Relaxed point defects in Mg4Se3S (R3m)

Each is one defect in a periodic cell, named by the atoms that it adds and removes. Nearby atoms may have rearranged, and its site needn't be the most stable one. Unless it was free, the lattice is the bulk crystal's, which may come from another functional.

As in place of one Mg atom (AsMg27S7Se21, charge -2, atomic moments summing to 0.5 μB), loosely relaxed in HSE06:
56
Lattice="-10.3502 -3.5854 0 -8.2802 7.1708 0 -2.07 -1.1951 -13.5403" pbc="T T T"
Mg -14.441 -1.195 -13.507
Mg -10.34 -1.197 -13.476
Mg -8.258 2.347 -13.51
Mg -6.156 -1.224 -13.404
Mg -12.39 2.453 -13.398
Mg -10.384 5.948 -13.424
S -14.639 3.488 -12.904
S -10.374 -3.59 -12.761
S -16.537 -0.047 -12.797
S -12.39 0.033 -12.754
S -8.256 -0.032 -12.738
S -4.115 0.066 -12.71
S -10.239 3.557 -12.723
Mg -14.81 3.388 -10.446
Se -12.651 4.58 -10.439
Mg -10.374 -3.585 -10.311
Mg -16.49 -0.101 -10.349
Mg -8.262 -0.028 -10.291
Mg -12.369 0.055 -10.314
Mg -4.112 -0.087 -10.123
Mg -10.323 3.623 -10.122
Se -8.124 4.782 -9.482
Se -8.341 -2.396 -9.367
Se -12.383 -2.323 -9.437
Se -14.484 1.119 -9.386
Se -6.209 1.148 -9.378
Se -10.298 1.185 -9.385
As -11.631 5.176 -8.171
Mg -8.351 4.786 -6.901
Mg -12.421 -2.428 -6.844
Mg -8.213 -2.352 -6.757
Mg -6.214 1.081 -6.783
Mg -14.404 1.238 -6.777
Mg -10.426 1.268 -6.794
Se -6.125 -1.26 -5.961
Se -14.499 -1.203 -5.981
Se -10.352 -1.169 -5.982
Se -16.57 2.362 -6.019
Se -8.271 2.405 -5.978
Se -12.421 2.528 -6
Se -10.271 6.024 -5.877
Mg -6.225 -1.194 -3.475
Mg -16.614 2.363 -3.469
Mg -12.423 2.401 -3.508
Mg -10.353 -1.212 -3.425
Mg -8.315 2.392 -3.418
Mg -4.111 2.355 -3.425
Mg -10.368 5.964 -3.372
Se -14.538 3.556 -2.589
Se -10.352 -3.589 -2.46
Se -12.41 0.014 -2.523
Se -8.291 0.002 -2.489
Se -4.159 -0.011 -2.451
Se -10.369 3.576 -2.452
Se -6.201 3.553 -2.541
Mg -14.599 3.511 -0.056

As in place of one Mg atom (AsMg27S7Se21, charge -3), relaxed in HSE06:
56
Lattice="-10.3502 -3.5854 0 -8.2802 7.1708 0 -2.07 -1.1951 -13.5403" pbc="T T T"
Mg -2.111 -1.194 -13.465
Mg -14.376 -1.127 -13.468
Mg -8.198 2.291 -13.49
Mg -10.331 -1.169 -13.421
Mg -6.08 -1.325 -13.235
Mg -12.431 2.613 -13.204
S -14.843 3.388 -13.012
S -16.517 -0.086 -12.763
S -10.127 3.603 -12.78
S -10.432 -3.566 -12.724
S -8.213 -0.066 -12.701
S -12.348 0.131 -12.72
S -4.061 0.13 -12.73
Se -12.859 4.431 -10.903
Mg -14.985 3.311 -10.518
Mg -16.4 -0.154 -10.302
Mg -8.221 -0.014 -10.25
Mg -12.289 0.208 -10.277
Mg -10.471 -3.585 -10.246
Mg -3.945 -0.124 -10.187
Mg -10.249 3.789 -10.234
Se -7.985 4.791 -9.471
Se -12.365 -2.15 -9.405
Se -6.109 1.088 -9.374
Se -10.2 1.326 -9.398
Se -8.391 -2.386 -9.347
Se -14.449 1.139 -9.331
As -11.826 5.045 -8.678
Mg -8.364 4.795 -6.914
Mg -12.405 -2.446 -6.843
Mg -6.194 1.071 -6.773
Mg -10.411 1.288 -6.805
Mg -8.193 -2.356 -6.744
Mg -14.383 1.23 -6.727
Se -10.34 -1.164 -5.974
Se -16.577 2.351 -6.015
Se -10.398 5.95 -6.018
Se -14.481 -1.221 -5.928
Se -6.135 -1.249 -5.885
Se -8.255 2.412 -5.944
Se -12.398 2.48 -5.9
Mg -16.647 2.328 -3.48
Mg -10.405 5.94 -3.493
Mg -10.347 -1.207 -3.424
Mg -6.218 -1.188 -3.399
Mg -4.1 2.308 -3.369
Mg -12.405 2.401 -3.415
Mg -8.353 2.404 -3.375
Se -14.594 3.523 -2.601
Se -10.391 -3.605 -2.511
Se -12.4 -0.002 -2.479
Se -6.198 3.525 -2.524
Se -8.305 0.008 -2.441
Se -4.124 -0.046 -2.368
Se -10.368 3.626 -2.363
Mg -14.763 3.431 -0.073
